Relaxed structures: Pm-3m RuAl(110) on P42/mnm RuO2(110)

3 cells of RuAl(110) on 2 of RuO2(110), with [001] along [001]; the film is strained by +4.4% and +0.0% in the plane and −1.6% along its normal. The learned potential PET-MAD placed the film on the substrate, for up to three pairs of terminations. DFT then relaxed up to 6 Å on each side of the interface, with the rest of the substrate held and the rest of the film rigid, and the same atoms of each slab alone.

The interface (18 Al, 32 O and 34 Ru atoms), relaxed in r2SCAN+rVV10:
84
Lattice="3.1103 0 0 0 12.639 0 0 0 38.4" pbc="T T F"
O 3.106 0.005 7.466
O 3.106 6.324 7.466
Ru 1.553 0.001 8.558
O 1.556 1.961 8.59
O 1.558 4.363 8.589
Ru 1.553 6.321 8.558
O 1.556 8.28 8.59
O 1.558 10.682 8.589
Ru 0.002 3.162 8.734
Ru 0.002 9.482 8.734
O 0.002 0.001 9.848
O 0.002 6.321 9.848
O 3.109 3.159 10.603
O 3.109 9.479 10.603
Ru 0.001 0.002 11.787
O 1.556 1.221 11.802
Ru 1.555 3.16 11.817
O 1.557 5.1 11.804
Ru 0.001 6.322 11.787
O 1.556 7.54 11.802
Ru 1.555 9.48 11.817
O 1.557 11.42 11.804
O 0 3.16 13.037
O 0 9.479 13.037
O 0 0 13.738
O 0 6.319 13.738
O 1.56 1.923 14.946
Ru 0.005 3.155 14.935
O 1.542 8.256 14.944
Ru 3.094 9.484 14.942
O 1.559 4.396 14.969
Ru 1.554 6.338 14.985
O 1.542 10.714 14.98
Ru 1.56 12.634 15.014
O 3.103 6.384 16.213
O 0.011 12.636 16.255
O 0.001 3.054 16.845
O 3.064 9.438 16.859
O 1.598 5.046 17.926
Ru 1.557 3.173 18.011
Ru 1.489 9.454 18.028
Ru 0.071 6.244 18.201
Ru 2.975 0.01 18.252
O 1.468 1.243 18.271
O 1.473 11.396 18.335
O 1.61 7.511 18.454
O 0.001 3.446 19.348
O 3.027 9.503 19.325
Ru 1.756 6.702 20.397
Ru 2.031 11.027 20.48
Ru 2.011 2.238 20.613
Al 0.243 4.707 20.628
Al 0.27 8.685 20.84
Al 0.395 0.298 20.858
Ru 1.854 4.514 22.598
Al 0.366 2.433 22.709
Al 0.288 6.611 22.68
Ru 1.852 8.771 22.712
Al 0.372 10.856 22.695
Ru 1.913 0.309 22.784
Al 0.321 4.538 24.736
Al 0.345 0.321 24.827
Ru 1.893 2.44 24.772
Ru 1.868 6.627 24.751
Al 0.319 8.729 24.797
Ru 1.893 10.839 24.773
Al 0.33 2.424 26.84
Al 0.33 6.637 26.84
Al 0.33 10.85 26.84
Ru 1.885 0.318 26.857
Ru 1.885 4.531 26.857
Ru 1.885 8.744 26.857
Al 0.33 0.316 28.93
Ru 1.886 2.422 28.885
Al 0.33 4.529 28.93
Ru 1.886 6.635 28.885
Al 0.33 8.742 28.93
Ru 1.886 10.848 28.885
Ru 1.887 0.318 30.95
Al 0.332 2.424 30.912
Ru 1.887 4.531 30.95
Al 0.332 6.637 30.912
Ru 1.887 8.744 30.95
Al 0.332 10.85 30.912

The strained slab of Pm-3m RuAl(110) alone (18 Al and 18 Ru atoms), relaxed in r2SCAN+rVV10:
36
Lattice="3.1103 0 0 0 12.639 0 0 0 24" pbc="T T F"
Ru 1.801 2.478 6.831
Ru 1.801 6.692 6.831
Ru 1.801 10.905 6.831
Al 0.245 0.372 6.871
Al 0.246 4.585 6.871
Al 0.246 8.799 6.871
Ru 1.801 0.37 8.928
Al 0.245 2.477 8.863
Ru 1.801 4.584 8.928
Al 0.245 6.69 8.863
Ru 1.8 8.796 8.928
Al 0.245 10.903 8.863
Ru 1.8 2.478 10.944
Ru 1.8 6.691 10.944
Ru 1.8 10.904 10.944
Al 0.245 0.372 10.975
Al 0.245 4.585 10.975
Al 0.245 8.798 10.975
Ru 1.8 0.373 13.038
Al 0.245 2.479 13.022
Ru 1.8 4.586 13.038
Al 0.245 6.692 13.022
Ru 1.8 8.799 13.038
Al 0.245 10.905 13.022
Al 0.245 0.37 15.111
Ru 1.801 2.477 15.067
Al 0.245 4.583 15.111
Ru 1.801 6.69 15.067
Al 0.245 8.796 15.111
Ru 1.801 10.903 15.067
Ru 1.802 0.373 17.131
Al 0.247 2.479 17.093
Ru 1.802 4.586 17.131
Al 0.247 6.692 17.093
Ru 1.802 8.799 17.131
Al 0.247 10.905 17.093
